Relaxed structures: CuPd(110) on BaO-ended BaZrO3(001) (cubic perovskite structure)

The metal film is strained to fit the substrate, and the learned potential PET-MAD placed it. DFT then relaxed the substrate's upper half and the film's two nearest planes, with the rest of the film rigid.

The substrate's slab alone (10 Ba, 30 O and 10 Zr atoms), relaxed in r2SCAN+rVV10:
50
Lattice="4.1933 0 0 0 20.9664 0 0 0 26.1214" pbc="T T F"
O 2.096 0 5.5
O 0 2.097 5.503
Zr 2.097 2.097 5.516
O 2.096 4.193 5.5
O 0 6.29 5.503
Zr 2.097 6.29 5.516
O 2.096 8.386 5.5
O 0 10.483 5.503
Zr 2.097 10.483 5.516
O 2.096 12.58 5.5
O 0 14.676 5.503
Zr 2.097 14.677 5.516
O 2.096 16.773 5.5
O 0 18.87 5.503
Zr 2.097 18.87 5.516
Ba 0 0 7.491
O 2.097 2.097 7.491
Ba 0 4.193 7.491
O 2.097 6.29 7.491
Ba 0 8.387 7.491
O 2.097 10.483 7.491
Ba 0 12.58 7.491
O 2.097 14.676 7.491
Ba 0 16.773 7.491
O 2.097 18.87 7.491
O 2.097 0 9.643
O 0 2.095 9.644
O 2.097 4.193 9.643
O 0 6.288 9.644
O 2.097 8.386 9.643
O 0 10.482 9.644
O 2.097 12.579 9.643
O 0 14.675 9.644
O 2.097 16.773 9.643
O 0 18.868 9.644
Zr 2.095 2.1 9.671
Zr 2.095 6.294 9.671
Zr 2.095 10.487 9.671
Zr 2.095 14.68 9.671
Zr 2.095 18.873 9.671
Ba 4.186 0.018 11.556
Ba 4.186 4.212 11.556
Ba 4.186 8.405 11.556
Ba 4.186 12.598 11.556
Ba 4.186 16.791 11.556
O 2.103 2.08 11.696
O 2.103 6.274 11.696
O 2.103 10.467 11.696
O 2.103 14.66 11.696
O 2.103 18.854 11.696

The strained film alone (28 Cu and 28 Pd atoms), relaxed in r2SCAN+rVV10:
56
Lattice="4.1933 0 0 0 20.9664 0 0 0 26.1214" pbc="T T F"
Cu 2.278 0.134 13.967
Pd 0.182 1.632 13.971
Cu 2.278 3.13 13.967
Pd 0.182 4.627 13.971
Cu 2.278 6.125 13.967
Pd 0.182 7.622 13.971
Cu 2.278 9.12 13.967
Pd 0.182 10.618 13.971
Cu 2.278 12.115 13.967
Pd 0.182 13.613 13.971
Cu 2.278 15.111 13.967
Pd 0.182 16.608 13.971
Cu 2.278 18.106 13.967
Pd 0.182 19.603 13.971
Cu 0.182 0.135 16.028
Pd 2.278 1.632 16.033
Cu 0.182 3.13 16.028
Pd 2.278 4.628 16.033
Cu 0.182 6.125 16.028
Pd 2.278 7.623 16.033
Cu 0.182 9.12 16.028
Pd 2.278 10.618 16.033
Cu 0.182 12.116 16.028
Pd 2.278 13.613 16.033
Cu 0.182 15.111 16.028
Pd 2.278 16.608 16.033
Cu 0.182 18.106 16.028
Pd 2.278 19.604 16.033
Cu 2.28 0.136 18.111
Pd 0.183 1.634 18.111
Cu 2.28 3.131 18.111
Pd 0.183 4.629 18.111
Cu 2.28 6.127 18.111
Pd 0.183 7.624 18.111
Cu 2.28 9.122 18.111
Pd 0.183 10.619 18.111
Cu 2.28 12.117 18.111
Pd 0.183 13.615 18.111
Cu 2.28 15.112 18.111
Pd 0.183 16.61 18.111
Cu 2.28 18.107 18.111
Pd 0.183 19.605 18.111
Cu 0.183 0.136 20.208
Pd 2.28 1.634 20.208
Cu 0.183 3.131 20.208
Pd 2.28 4.629 20.208
Cu 0.183 6.127 20.208
Pd 2.28 7.624 20.208
Cu 0.183 9.122 20.208
Pd 2.28 10.619 20.208
Cu 0.183 12.117 20.208
Pd 2.28 13.615 20.208
Cu 0.183 15.112 20.208
Pd 2.28 16.61 20.208
Cu 0.183 18.107 20.208
Pd 2.28 19.605 20.208
